Relaxed structures from a DFT study of the reaction O-H* + SiMe3(NMe2) → O-SiMe3* + HNMe2 (first ligand exchange) on hydroxylated rutile SnO2(110), with 4.7 terminal OH and 4.7 bridging OH per nm²

They can include metastable forms and reference structures, such as a clean host or a free molecule. Learned potentials proposed many of the starting structures, and made any amorphous part.

A slab (C3H32O108SiSn48), relaxed in r2SCAN+rVV10 with the first 90 atoms held:
192
Lattice="11.7086 0 0 4.0184 10.9974 0 0 0 35" pbc="T T F"
H 0.828 0.143 6.003
H 3.453 1.976 6.006
H 6.062 3.806 6
H 8.692 5.643 6.003
H 11.317 7.475 6.007
H 13.927 9.304 6.001
O 2.922 1.295 6.444
O 5.537 3.125 6.444
O 8.164 4.962 6.444
O 10.786 6.794 6.445
O 13.402 8.622 6.445
O 4.319 10.459 6.444
H 6.565 1.755 6.693
H 9.187 3.588 6.692
H 11.807 5.422 6.694
H 2.718 7.256 6.695
H 5.341 9.089 6.694
H 7.963 10.921 6.693
O 7.095 1.01 7.107
O 9.716 2.843 7.107
O 12.337 4.676 7.109
O 3.249 6.51 7.108
O 5.871 8.343 7.108
O 8.492 10.176 7.108
O 9.669 0.12 8.24
O 12.29 1.953 8.241
O 3.202 3.786 8.242
O 5.824 5.619 8.24
O 8.445 7.452 8.241
O 11.066 9.284 8.242
Sn 2.659 1.777 8.392
Sn 5.279 3.61 8.392
Sn 7.901 5.443 8.391
Sn 10.522 7.275 8.392
Sn 13.143 9.109 8.392
Sn 4.056 10.942 8.392
Sn 8.5 1.793 8.464
Sn 11.122 3.626 8.466
Sn 2.034 5.459 8.466
Sn 4.655 7.292 8.465
Sn 7.277 9.125 8.466
Sn 9.898 10.958 8.466
O 4.719 1.633 8.638
O 7.339 3.466 8.635
O 9.961 5.299 8.638
O 12.582 7.132 8.639
O 3.494 8.965 8.635
O 6.116 10.798 8.637
O 7.262 0.776 9.745
O 9.883 2.609 9.745
O 12.504 4.442 9.746
O 3.417 6.274 9.745
O 6.038 8.107 9.745
O 8.659 9.94 9.746
O 11.658 0.071 10.449
O 2.571 1.904 10.45
O 5.192 3.738 10.449
O 7.813 5.571 10.449
O 10.434 7.403 10.45
O 13.055 9.236 10.45
Sn 1.314 0.911 11.747
O 5.114 1.058 11.712
Sn 3.936 2.744 11.747
O 7.735 2.891 11.712
Sn 6.556 4.577 11.747
O 10.356 4.724 11.713
Sn 9.178 6.41 11.747
O 12.977 6.557 11.713
Sn 11.799 8.243 11.747
O 3.89 8.39 11.713
Sn 14.42 10.076 11.748
O 6.511 10.223 11.714
Sn 7.173 0.905 11.802
Sn 9.794 2.737 11.802
Sn 12.415 4.57 11.802
Sn 3.328 6.403 11.802
Sn 5.949 8.236 11.802
Sn 8.57 10.069 11.802
O 9.226 0.759 11.857
O 11.847 2.592 11.857
O 2.76 4.425 11.857
O 5.381 6.258 11.858
O 8.002 8.091 11.858
O 10.623 9.924 11.857
O 2.657 1.782 13.054
O 5.278 3.615 13.054
O 7.899 5.448 13.054
O 10.52 7.281 13.055
O 13.141 9.114 13.055
O 4.054 10.947 13.054
O 7.122 0.977 13.846
O 9.742 2.81 13.846
O 12.366 4.644 13.846
O 8.517 10.139 13.849
O 3.281 6.477 13.85
O 5.898 8.308 13.851
O 9.642 0.166 15.042
O 12.261 1.996 15.042
O 3.176 3.832 15.045
O 5.797 5.664 15.043
O 8.416 7.496 15.043
O 11.039 9.33 15.045
Sn 11.694 0.019 15.103
Sn 2.606 1.854 15.099
Sn 5.229 3.686 15.099
Sn 11.087 3.678 15.149
Sn 7.849 5.519 15.1
Sn 10.469 7.353 15.098
Sn 13.093 9.185 15.1
Sn 5.843 0.013 15.152
O 4.666 1.7 15.188
Sn 8.466 1.846 15.153
O 7.288 3.532 15.19
O 9.908 5.365 15.191
Sn 13.71 5.515 15.155
O 12.528 7.198 15.187
Sn 4.624 7.346 15.163
O 3.443 9.031 15.194
Sn 7.237 9.175 15.162
O 6.062 10.864 15.193
O 7.212 0.85 16.448
O 9.833 2.683 16.449
O 12.454 4.509 16.443
O 8.608 10.012 16.45
O 3.365 6.357 16.458
O 5.985 8.183 16.47
O 11.604 0.142 17.163
O 2.517 1.978 17.153
O 5.141 3.82 17.154
O 7.756 5.651 17.158
O 10.374 7.484 17.152
O 13.014 9.31 17.155
O 5.062 1.126 18.24
O 12.912 6.616 18.226
O 7.685 2.956 18.261
O 10.307 4.786 18.262
O 3.85 8.456 18.308
O 6.461 10.282 18.266
Sn 1.283 0.959 18.435
Sn 3.902 2.796 18.429
Sn 6.521 4.629 18.439
Sn 9.147 6.46 18.431
Sn 11.765 8.294 18.428
Sn 14.384 10.125 18.447
Sn 7.12 0.98 18.504
Sn 9.744 2.808 18.505
Sn 12.365 4.641 18.495
Sn 3.269 6.479 18.515
Sn 5.902 8.305 18.547
Sn 8.521 10.146 18.501
O 2.731 4.466 18.647
O 10.598 9.967 18.646
O 9.198 0.802 18.664
O 11.821 2.634 18.662
O 5.348 6.3 18.681
O 7.981 8.135 18.686
O 2.688 1.747 19.79
O 5.307 3.572 19.79
O 7.946 5.399 19.788
O 10.55 7.244 19.792
O 13.164 9.069 19.792
O 4.083 10.918 19.802
H 3.229 1.007 20.2
H 5.839 2.825 20.201
H 8.478 4.646 20.193
H 11.082 6.5 20.202
H 13.685 8.299 20.193
H 4.608 10.18 20.222
O 12.121 5.137 20.447
O 2.869 6.909 20.446
O 8.319 10.685 20.44
O 6.849 1.459 20.451
O 9.481 3.293 20.455
O 5.667 8.79 20.48
H 13.959 6.244 20.79
H 6.291 0.786 20.87
H 8.95 2.614 20.895
H 11.617 4.451 20.907
H 7.869 9.998 20.948
H 4.834 5.909 21.585
H 6.597 5.931 21.759
Si 5.666 8.204 22.032
C 5.663 6.349 22.139
H 8.131 8.444 22.401
H 3.257 8.59 22.43
H 4.191 10.044 22.811
C 7.221 8.807 22.891
C 4.183 8.953 22.879
H 7.278 9.897 22.97
H 5.567 6.049 23.187
H 7.243 8.418 23.913
H 4.166 8.691 23.94

A slab (C3H32O108SiSn48), relaxed in r2SCAN+rVV10 with the first 90 atoms held:
192
Lattice="11.7086 0 0 4.0184 10.9974 0 0 0 35" pbc="T T F"
H 0.828 0.143 6.003
H 3.453 1.976 6.006
H 6.062 3.806 6
H 8.692 5.643 6.003
H 11.317 7.475 6.007
H 13.927 9.304 6.001
O 2.922 1.295 6.444
O 5.537 3.125 6.444
O 8.164 4.962 6.444
O 10.786 6.794 6.445
O 13.402 8.622 6.445
O 4.319 10.459 6.444
H 6.565 1.755 6.693
H 9.187 3.588 6.692
H 11.807 5.422 6.694
H 2.718 7.256 6.695
H 5.341 9.089 6.694
H 7.963 10.921 6.693
O 7.095 1.01 7.107
O 9.716 2.843 7.107
O 12.337 4.676 7.109
O 3.249 6.51 7.108
O 5.871 8.343 7.108
O 8.492 10.176 7.108
O 9.669 0.12 8.24
O 12.29 1.953 8.241
O 3.202 3.786 8.242
O 5.824 5.619 8.24
O 8.445 7.452 8.241
O 11.066 9.284 8.242
Sn 2.659 1.777 8.392
Sn 5.279 3.61 8.392
Sn 7.901 5.443 8.391
Sn 10.522 7.275 8.392
Sn 13.143 9.109 8.392
Sn 4.056 10.942 8.392
Sn 8.5 1.793 8.464
Sn 11.122 3.626 8.466
Sn 2.034 5.459 8.466
Sn 4.655 7.292 8.465
Sn 7.277 9.125 8.466
Sn 9.898 10.958 8.466
O 4.719 1.633 8.638
O 7.339 3.466 8.635
O 9.961 5.299 8.638
O 12.582 7.132 8.639
O 3.494 8.965 8.635
O 6.116 10.798 8.637
O 7.262 0.776 9.745
O 9.883 2.609 9.745
O 12.504 4.442 9.746
O 3.417 6.274 9.745
O 6.038 8.107 9.745
O 8.659 9.94 9.746
O 11.658 0.071 10.449
O 2.571 1.904 10.45
O 5.192 3.738 10.449
O 7.813 5.571 10.449
O 10.434 7.403 10.45
O 13.055 9.236 10.45
Sn 1.314 0.911 11.747
O 5.114 1.058 11.712
Sn 3.936 2.744 11.747
O 7.735 2.891 11.712
Sn 6.556 4.577 11.747
O 10.356 4.724 11.713
Sn 9.178 6.41 11.747
O 12.977 6.557 11.713
Sn 11.799 8.243 11.747
O 3.89 8.39 11.713
Sn 14.42 10.076 11.748
O 6.511 10.223 11.714
Sn 7.173 0.905 11.802
Sn 9.794 2.737 11.802
Sn 12.415 4.57 11.802
Sn 3.328 6.403 11.802
Sn 5.949 8.236 11.802
Sn 8.57 10.069 11.802
O 9.226 0.759 11.857
O 11.847 2.592 11.857
O 2.76 4.425 11.857
O 5.381 6.258 11.858
O 8.002 8.091 11.858
O 10.623 9.924 11.857
O 2.657 1.782 13.054
O 5.278 3.615 13.054
O 7.899 5.448 13.054
O 10.52 7.281 13.055
O 13.141 9.114 13.055
O 4.054 10.947 13.054
O 7.119 0.976 13.845
O 9.742 2.812 13.845
O 12.366 4.644 13.846
O 3.282 6.477 13.85
O 5.899 8.307 13.853
O 8.517 10.138 13.851
O 9.644 0.167 15.037
O 12.26 1.996 15.04
O 3.176 3.831 15.047
O 5.798 5.663 15.045
O 8.416 7.496 15.045
O 11.039 9.33 15.044
Sn 11.695 0.018 15.103
Sn 8.466 1.845 15.145
Sn 2.605 1.852 15.098
Sn 5.228 3.687 15.101
Sn 11.087 3.678 15.149
Sn 7.849 5.519 15.099
Sn 10.47 7.352 15.096
Sn 13.093 9.186 15.099
Sn 5.841 0.012 15.154
O 4.667 1.701 15.189
O 7.287 3.531 15.193
O 9.908 5.364 15.187
Sn 13.71 5.515 15.154
O 12.529 7.199 15.186
Sn 4.625 7.347 15.166
O 3.442 9.031 15.192
Sn 7.238 9.175 15.166
O 6.062 10.863 15.19
O 7.223 0.846 16.443
O 12.454 4.508 16.442
O 9.826 2.684 16.451
O 3.367 6.35 16.455
O 5.985 8.184 16.472
O 8.603 10.021 16.457
O 10.376 7.481 17.148
O 11.604 0.147 17.163
O 2.514 1.97 17.151
O 5.141 3.821 17.162
O 7.761 5.644 17.157
O 13.01 9.32 17.155
O 5.089 1.149 18.23
O 12.913 6.616 18.216
O 7.678 2.951 18.295
O 10.304 4.789 18.258
O 3.844 8.45 18.277
O 6.463 10.284 18.277
Sn 1.281 0.957 18.445
Sn 3.895 2.79 18.424
Sn 6.522 4.633 18.436
Sn 9.145 6.468 18.43
Sn 11.767 8.291 18.421
Sn 14.391 10.12 18.445
Sn 7.126 0.968 18.493
Sn 9.745 2.813 18.504
Sn 12.364 4.643 18.492
Sn 3.27 6.479 18.514
Sn 8.515 10.15 18.514
O 2.73 4.464 18.643
Sn 5.899 8.307 18.553
O 10.594 9.958 18.638
O 9.203 0.804 18.689
O 11.819 2.635 18.66
O 5.348 6.297 18.675
O 7.976 8.137 18.674
O 2.691 1.742 19.787
O 5.284 3.601 19.801
O 7.942 5.406 19.787
O 10.552 7.246 19.788
O 13.16 9.074 19.793
O 4.082 10.905 19.803
H 3.233 0.979 20.185
H 8.482 4.664 20.195
H 11.083 6.501 20.199
H 13.682 8.301 20.194
H 4.61 10.151 20.215
H 5.765 2.917 20.313
O 12.124 5.141 20.443
O 2.852 6.916 20.441
O 8.244 10.69 20.435
O 6.811 1.278 20.476
O 9.519 3.328 20.456
O 5.569 8.773 20.463
H 5.057 0.089 20.742
H 13.939 6.251 20.779
H 9.017 2.655 20.931
H 11.616 4.457 20.903
H 7.368 0.726 21.036
H 4.776 5.945 21.638
H 6.547 5.917 21.719
Si 5.702 8.221 22.022
C 5.646 6.363 22.143
H 8.161 8.429 22.2
H 3.314 8.626 22.525
C 7.308 8.788 22.781
H 7.381 9.875 22.825
H 4.274 10.082 22.837
C 4.261 8.992 22.928
H 5.6 6.075 23.198
H 7.399 8.392 23.797
H 4.29 8.752 23.993

A slab (C3H32O108SiSn48), relaxed in r2SCAN+rVV10 with the first 90 atoms held:
192
Lattice="11.7086 0 0 4.0184 10.9974 0 0 0 35" pbc="T T F"
H 0.828 0.143 6.003
H 3.453 1.976 6.006
H 6.062 3.806 6
H 8.692 5.643 6.003
H 11.317 7.475 6.007
H 13.927 9.304 6.001
O 2.922 1.295 6.444
O 5.537 3.125 6.444
O 8.164 4.962 6.444
O 10.786 6.794 6.445
O 13.402 8.622 6.445
O 4.319 10.459 6.444
H 6.565 1.755 6.693
H 9.187 3.588 6.692
H 11.807 5.422 6.694
H 2.718 7.256 6.695
H 5.341 9.089 6.694
H 7.963 10.921 6.693
O 7.095 1.01 7.107
O 9.716 2.843 7.107
O 12.337 4.676 7.109
O 3.249 6.51 7.108
O 5.871 8.343 7.108
O 8.492 10.176 7.108
O 9.669 0.12 8.24
O 12.29 1.953 8.241
O 3.202 3.786 8.242
O 5.824 5.619 8.24
O 8.445 7.452 8.241
O 11.066 9.284 8.242
Sn 2.659 1.777 8.392
Sn 5.279 3.61 8.392
Sn 7.901 5.443 8.391
Sn 10.522 7.275 8.392
Sn 13.143 9.109 8.392
Sn 4.056 10.942 8.392
Sn 8.5 1.793 8.464
Sn 11.122 3.626 8.466
Sn 2.034 5.459 8.466
Sn 4.655 7.292 8.465
Sn 7.277 9.125 8.466
Sn 9.898 10.958 8.466
O 4.719 1.633 8.638
O 7.339 3.466 8.635
O 9.961 5.299 8.638
O 12.582 7.132 8.639
O 3.494 8.965 8.635
O 6.116 10.798 8.637
O 7.262 0.776 9.745
O 9.883 2.609 9.745
O 12.504 4.442 9.746
O 3.417 6.274 9.745
O 6.038 8.107 9.745
O 8.659 9.94 9.746
O 11.658 0.071 10.449
O 2.571 1.904 10.45
O 5.192 3.738 10.449
O 7.813 5.571 10.449
O 10.434 7.403 10.45
O 13.055 9.236 10.45
Sn 1.314 0.911 11.747
O 5.114 1.058 11.712
Sn 3.936 2.744 11.747
O 7.735 2.891 11.712
Sn 6.556 4.577 11.747
O 10.356 4.724 11.713
Sn 9.178 6.41 11.747
O 12.977 6.557 11.713
Sn 11.799 8.243 11.747
O 3.89 8.39 11.713
Sn 14.42 10.076 11.748
O 6.511 10.223 11.714
Sn 7.173 0.905 11.802
Sn 9.794 2.737 11.802
Sn 12.415 4.57 11.802
Sn 3.328 6.403 11.802
Sn 5.949 8.236 11.802
Sn 8.57 10.069 11.802
O 9.226 0.759 11.857
O 11.847 2.592 11.857
O 2.76 4.425 11.857
O 5.381 6.258 11.858
O 8.002 8.091 11.858
O 10.623 9.924 11.857
O 2.657 1.782 13.054
O 5.278 3.615 13.054
O 7.899 5.448 13.054
O 10.52 7.281 13.055
O 13.141 9.114 13.055
O 4.054 10.947 13.054
O 7.121 0.977 13.845
O 9.745 2.812 13.846
O 12.366 4.642 13.849
O 5.897 8.307 13.85
O 8.518 10.141 13.848
O 3.28 6.475 13.852
O 9.642 0.163 15.043
O 12.263 1.998 15.045
O 3.175 3.83 15.046
O 5.795 5.665 15.044
O 8.419 7.497 15.041
O 11.038 9.33 15.042
Sn 11.694 0.021 15.102
Sn 8.466 1.846 15.147
Sn 2.607 1.852 15.1
Sn 5.228 3.686 15.098
Sn 7.848 5.52 15.099
Sn 10.471 7.352 15.099
Sn 13.092 9.183 15.1
Sn 5.843 0.013 15.152
O 4.666 1.699 15.186
O 7.287 3.533 15.191
Sn 11.089 3.682 15.158
O 9.907 5.365 15.19
Sn 13.708 5.512 15.158
O 12.529 7.197 15.189
Sn 4.622 7.347 15.164
O 3.444 9.032 15.192
Sn 7.239 9.175 15.153
O 6.062 10.862 15.196
O 7.213 0.849 16.446
O 9.833 2.673 16.443
O 8.601 10.015 16.45
O 12.453 4.519 16.458
O 3.36 6.357 16.458
O 5.996 8.179 16.464
O 11.606 0.148 17.163
O 2.52 1.971 17.157
O 5.135 3.819 17.151
O 7.751 5.66 17.155
O 10.383 7.483 17.154
O 13.008 9.299 17.154
O 5.06 1.132 18.234
O 10.292 4.778 18.224
O 7.685 2.956 18.255
O 12.924 6.619 18.282
O 3.87 8.472 18.258
O 6.458 10.278 18.31
Sn 1.28 0.961 18.439
Sn 3.898 2.803 18.434
Sn 6.522 4.625 18.427
Sn 9.151 6.456 18.427
Sn 11.763 8.292 18.446
Sn 14.383 10.12 18.435
Sn 7.12 0.98 18.5
Sn 9.744 2.806 18.495
Sn 12.359 4.644 18.524
Sn 3.268 6.482 18.514
Sn 5.909 8.296 18.534
Sn 8.523 10.152 18.498
O 10.596 9.968 18.646
O 9.198 0.801 18.659
O 11.817 2.628 18.656
O 2.727 4.472 18.656
O 5.348 6.292 18.675
O 7.986 8.139 18.691
O 2.682 1.752 19.794
O 5.314 3.572 19.788
O 7.932 5.408 19.79
O 10.547 7.229 19.793
O 13.167 9.079 19.79
O 4.075 10.913 19.808
H 3.221 1.018 20.211
H 5.847 2.82 20.192
H 8.464 4.658 20.197
H 11.077 6.46 20.198
H 13.696 8.305 20.188
H 4.58 10.187 20.25
O 6.845 1.458 20.447
O 9.481 3.3 20.446
O 11.969 5.09 20.448
O 2.915 6.992 20.432
O 8.349 10.716 20.437
O 5.617 8.642 20.506
H 6.261 0.794 20.846
H 11.373 4.417 20.812
H 3.744 7.322 20.803
H 8.968 2.616 20.898
H 8.026 9.995 20.99
H 6.112 5.655 21.575
H 8.485 7.904 21.559
Si 6.018 8.091 22.017
H 4.506 6.063 22.178
C 5.568 6.297 22.27
C 7.851 8.232 22.388
H 8.169 9.23 22.702
H 3.972 9.067 23.023
H 5.301 10.228 23.059
H 8.077 7.572 23.231
C 5.048 9.172 23.188
H 5.872 6.013 23.282
H 5.247 8.908 24.229

A slab (C3H32O108SiSn48), relaxed in r2SCAN+rVV10 with the first 90 atoms held:
192
Lattice="11.7086 0 0 4.0184 10.9974 0 0 0 35" pbc="T T F"
H 0.828 0.143 6.003
H 3.453 1.976 6.006
H 6.062 3.806 6
H 8.692 5.643 6.003
H 11.317 7.475 6.007
H 13.927 9.304 6.001
O 2.922 1.295 6.444
O 5.537 3.125 6.444
O 8.164 4.962 6.444
O 10.786 6.794 6.445
O 13.402 8.622 6.445
O 4.319 10.459 6.444
H 6.565 1.755 6.693
H 9.187 3.588 6.692
H 11.807 5.422 6.694
H 2.718 7.256 6.695
H 5.341 9.089 6.694
H 7.963 10.921 6.693
O 7.095 1.01 7.107
O 9.716 2.843 7.107
O 12.337 4.676 7.109
O 3.249 6.51 7.108
O 5.871 8.343 7.108
O 8.492 10.176 7.108
O 9.669 0.12 8.24
O 12.29 1.953 8.241
O 3.202 3.786 8.242
O 5.824 5.618 8.24
O 8.445 7.452 8.241
O 11.066 9.284 8.242
Sn 2.659 1.777 8.392
Sn 5.279 3.61 8.392
Sn 7.901 5.443 8.391
Sn 10.522 7.275 8.392
Sn 13.143 9.109 8.392
Sn 4.056 10.942 8.392
Sn 8.5 1.793 8.464
Sn 11.122 3.626 8.466
Sn 2.034 5.459 8.466
Sn 4.655 7.292 8.465
Sn 7.277 9.125 8.466
Sn 9.898 10.958 8.466
O 4.719 1.633 8.638
O 7.339 3.466 8.635
O 9.961 5.299 8.638
O 12.582 7.132 8.638
O 3.494 8.965 8.635
O 6.116 10.798 8.637
O 7.262 0.776 9.745
O 9.883 2.609 9.745
O 12.504 4.442 9.746
O 3.417 6.274 9.746
O 6.038 8.107 9.745
O 8.659 9.94 9.746
O 11.658 0.071 10.449
O 2.571 1.904 10.45
O 5.192 3.738 10.449
O 7.813 5.57 10.449
O 10.434 7.403 10.45
O 13.056 9.236 10.45
Sn 1.314 0.911 11.747
O 5.114 1.058 11.712
Sn 3.936 2.744 11.747
O 7.735 2.891 11.712
Sn 6.556 4.577 11.747
O 10.356 4.724 11.713
Sn 9.178 6.41 11.747
O 12.977 6.557 11.713
Sn 11.799 8.243 11.747
O 3.89 8.39 11.713
Sn 14.42 10.076 11.748
O 6.511 10.223 11.714
Sn 7.173 0.904 11.802
Sn 9.794 2.737 11.802
Sn 12.415 4.57 11.802
Sn 3.328 6.403 11.802
Sn 5.949 8.236 11.802
Sn 8.57 10.069 11.802
O 9.226 0.759 11.857
O 11.847 2.592 11.857
O 2.76 4.425 11.858
O 5.381 6.258 11.858
O 8.002 8.091 11.858
O 10.623 9.924 11.857
O 2.657 1.782 13.054
O 5.278 3.615 13.054
O 7.899 5.448 13.054
O 10.52 7.28 13.054
O 13.141 9.114 13.054
O 4.054 10.947 13.054
O 7.122 0.977 13.846
O 9.742 2.81 13.846
O 12.366 4.643 13.846
O 8.517 10.139 13.849
O 3.281 6.477 13.85
O 5.898 8.308 13.851
O 9.643 0.165 15.041
O 12.262 1.996 15.041
O 3.176 3.832 15.045
O 5.797 5.664 15.043
O 8.416 7.496 15.043
O 11.04 9.33 15.044
Sn 11.695 0.019 15.102
Sn 2.606 1.853 15.098
Sn 5.229 3.686 15.099
Sn 11.087 3.678 15.148
Sn 7.849 5.519 15.1
Sn 10.469 7.352 15.098
Sn 13.093 9.184 15.1
Sn 5.843 0.013 15.152
O 4.666 1.699 15.188
Sn 8.466 1.846 15.153
O 7.288 3.532 15.189
O 9.908 5.365 15.191
Sn 13.71 5.515 15.155
O 12.528 7.198 15.186
Sn 4.625 7.346 15.163
O 3.444 9.031 15.193
Sn 7.237 9.175 15.161
O 6.063 10.863 15.192
O 7.213 0.849 16.448
O 9.833 2.682 16.449
O 12.454 4.509 16.443
O 8.608 10.011 16.449
O 3.365 6.356 16.458
O 5.985 8.182 16.47
O 11.605 0.142 17.162
O 2.517 1.978 17.153
O 5.141 3.82 17.154
O 7.756 5.651 17.158
O 10.374 7.484 17.152
O 13.014 9.309 17.154
O 5.063 1.126 18.239
O 12.912 6.616 18.225
O 7.685 2.956 18.261
O 10.307 4.785 18.263
O 3.85 8.455 18.307
O 6.462 10.282 18.266
Sn 1.283 0.959 18.435
Sn 3.902 2.796 18.428
Sn 6.522 4.628 18.439
Sn 9.147 6.46 18.431
Sn 11.765 8.294 18.427
Sn 14.385 10.124 18.447
Sn 7.12 0.979 18.504
Sn 9.745 2.808 18.505
Sn 12.366 4.641 18.494
Sn 3.269 6.479 18.515
Sn 5.902 8.305 18.547
Sn 8.521 10.146 18.5
O 2.731 4.465 18.647
O 10.598 9.967 18.646
O 9.199 0.802 18.664
O 11.822 2.634 18.662
O 5.349 6.3 18.682
O 7.98 8.135 18.688
O 2.688 1.747 19.79
O 5.307 3.572 19.789
O 7.946 5.398 19.788
O 10.55 7.245 19.792
O 13.165 9.069 19.791
O 4.084 10.916 19.802
H 3.23 1.007 20.2
H 5.839 2.825 20.201
H 8.479 4.645 20.193
H 11.082 6.501 20.202
H 13.685 8.299 20.193
H 4.609 10.177 20.22
O 12.123 5.136 20.447
O 2.868 6.908 20.446
O 8.322 10.688 20.44
O 6.849 1.457 20.451
O 9.481 3.293 20.455
O 5.66 8.793 20.479
H 13.956 6.243 20.788
H 6.288 0.786 20.868
H 8.949 2.614 20.895
H 11.619 4.451 20.908
H 7.878 10 20.952
H 4.817 5.916 21.618
H 6.584 5.936 21.724
Si 5.666 8.209 22.032
C 5.666 6.354 22.14
H 8.131 8.452 22.398
H 3.257 8.583 22.441
H 4.184 10.046 22.807
C 7.222 8.818 22.886
C 4.183 8.955 22.883
H 7.278 9.908 22.957
H 5.612 6.055 23.191
H 7.245 8.436 23.91
H 4.173 8.701 23.946

A slab (C3H32O108SiSn48), relaxed in r2SCAN+rVV10 with the first 90 atoms held:
192
Lattice="11.7086 0 0 4.0184 10.9974 0 0 0 35" pbc="T T F"
H 0.828 0.143 6.003
H 3.453 1.976 6.006
H 6.062 3.806 6
H 8.692 5.643 6.003
H 11.317 7.475 6.007
H 13.927 9.304 6.001
O 2.922 1.295 6.444
O 5.537 3.125 6.444
O 8.164 4.962 6.444
O 10.786 6.794 6.445
O 13.402 8.622 6.445
O 4.319 10.459 6.444
H 6.565 1.755 6.693
H 9.187 3.588 6.692
H 11.807 5.422 6.694
H 2.718 7.256 6.695
H 5.341 9.089 6.694
H 7.963 10.921 6.693
O 7.095 1.01 7.107
O 9.716 2.843 7.107
O 12.337 4.676 7.109
O 3.249 6.51 7.108
O 5.871 8.343 7.108
O 8.492 10.176 7.108
O 9.669 0.12 8.24
O 12.29 1.953 8.241
O 3.202 3.786 8.242
O 5.824 5.618 8.24
O 8.445 7.452 8.241
O 11.066 9.284 8.242
Sn 2.659 1.777 8.392
Sn 5.279 3.61 8.392
Sn 7.901 5.443 8.391
Sn 10.522 7.275 8.392
Sn 13.143 9.109 8.392
Sn 4.056 10.942 8.392
Sn 8.5 1.793 8.464
Sn 11.122 3.626 8.466
Sn 2.034 5.459 8.466
Sn 4.655 7.292 8.465
Sn 7.277 9.125 8.466
Sn 9.898 10.958 8.466
O 4.719 1.633 8.638
O 7.339 3.466 8.635
O 9.961 5.299 8.638
O 12.582 7.132 8.638
O 3.494 8.965 8.635
O 6.116 10.798 8.637
O 7.262 0.776 9.745
O 9.883 2.609 9.745
O 12.504 4.442 9.746
O 3.417 6.274 9.746
O 6.038 8.107 9.745
O 8.659 9.94 9.746
O 11.658 0.071 10.449
O 2.571 1.904 10.45
O 5.192 3.738 10.449
O 7.813 5.57 10.449
O 10.434 7.403 10.45
O 13.056 9.236 10.45
Sn 1.314 0.911 11.747
O 5.114 1.058 11.712
Sn 3.936 2.744 11.747
O 7.735 2.891 11.712
Sn 6.556 4.577 11.747
O 10.356 4.724 11.713
Sn 9.178 6.41 11.747
O 12.977 6.557 11.713
Sn 11.799 8.243 11.747
O 3.89 8.39 11.713
Sn 14.42 10.076 11.748
O 6.511 10.223 11.714
Sn 7.173 0.904 11.802
Sn 9.794 2.737 11.802
Sn 12.415 4.57 11.802
Sn 3.328 6.403 11.802
Sn 5.949 8.236 11.802
Sn 8.57 10.069 11.802
O 9.226 0.759 11.857
O 11.847 2.592 11.857
O 2.76 4.425 11.858
O 5.381 6.258 11.858
O 8.002 8.091 11.858
O 10.623 9.924 11.857
O 2.657 1.782 13.054
O 5.278 3.615 13.054
O 7.899 5.448 13.054
O 10.52 7.28 13.054
O 13.141 9.114 13.054
O 4.054 10.947 13.054
O 7.122 0.976 13.846
O 9.742 2.809 13.846
O 12.366 4.643 13.846
O 8.517 10.139 13.849
O 3.281 6.477 13.85
O 5.898 8.307 13.852
O 9.643 0.165 15.041
O 12.262 1.996 15.042
O 3.176 3.832 15.045
O 5.797 5.664 15.043
O 8.416 7.496 15.043
O 11.04 9.33 15.045
Sn 11.695 0.019 15.102
Sn 2.606 1.853 15.098
Sn 5.229 3.686 15.099
Sn 11.087 3.678 15.148
Sn 7.849 5.518 15.1
Sn 10.469 7.352 15.097
Sn 13.093 9.184 15.099
Sn 5.844 0.013 15.152
O 4.666 1.699 15.188
Sn 8.466 1.845 15.153
O 7.288 3.532 15.189
O 9.908 5.365 15.191
Sn 13.71 5.515 15.155
O 12.529 7.198 15.187
Sn 4.625 7.346 15.163
O 3.444 9.031 15.194
Sn 7.237 9.175 15.161
O 6.063 10.863 15.193
O 7.213 0.849 16.448
O 9.833 2.682 16.449
O 12.454 4.509 16.443
O 8.608 10.011 16.449
O 3.365 6.357 16.458
O 5.985 8.183 16.471
O 11.605 0.141 17.162
O 2.517 1.977 17.153
O 5.141 3.819 17.154
O 7.756 5.651 17.157
O 10.375 7.484 17.152
O 13.014 9.309 17.155
O 5.063 1.125 18.239
O 12.913 6.616 18.226
O 7.686 2.956 18.262
O 10.307 4.785 18.262
O 3.85 8.455 18.309
O 6.461 10.282 18.267
Sn 1.284 0.959 18.434
Sn 3.903 2.795 18.428
Sn 6.521 4.628 18.438
Sn 9.147 6.459 18.429
Sn 11.766 8.293 18.427
Sn 14.385 10.124 18.447
Sn 7.12 0.979 18.504
Sn 9.745 2.808 18.505
Sn 12.366 4.641 18.494
Sn 3.27 6.478 18.515
Sn 5.903 8.304 18.547
Sn 8.521 10.145 18.501
O 2.732 4.465 18.647
O 10.598 9.967 18.646
O 9.198 0.802 18.665
O 11.822 2.633 18.661
O 5.349 6.299 18.682
O 7.981 8.134 18.687
O 2.688 1.747 19.79
O 5.308 3.572 19.789
O 7.946 5.399 19.787
O 10.55 7.244 19.791
O 13.165 9.068 19.791
O 4.083 10.917 19.802
H 3.23 1.007 20.2
H 5.84 2.823 20.2
H 8.478 4.647 20.193
H 11.082 6.5 20.201
H 13.686 8.299 20.193
H 4.608 10.18 20.222
O 12.121 5.135 20.446
O 2.871 6.907 20.447
O 8.321 10.687 20.44
O 6.846 1.458 20.451
O 9.484 3.293 20.455
O 5.667 8.79 20.48
H 13.96 6.242 20.79
H 6.284 0.787 20.867
H 8.954 2.614 20.896
H 11.614 4.45 20.905
H 7.873 10 20.951
H 4.832 5.912 21.617
H 6.599 5.945 21.734
Si 5.668 8.212 22.034
C 5.676 6.356 22.145
H 8.132 8.467 22.41
H 3.257 8.602 22.414
H 4.195 10.049 22.814
C 7.218 8.827 22.894
C 4.18 8.958 22.875
H 7.27 9.917 22.968
H 5.617 6.057 23.196
H 7.241 8.443 23.918
H 4.15 8.689 23.934
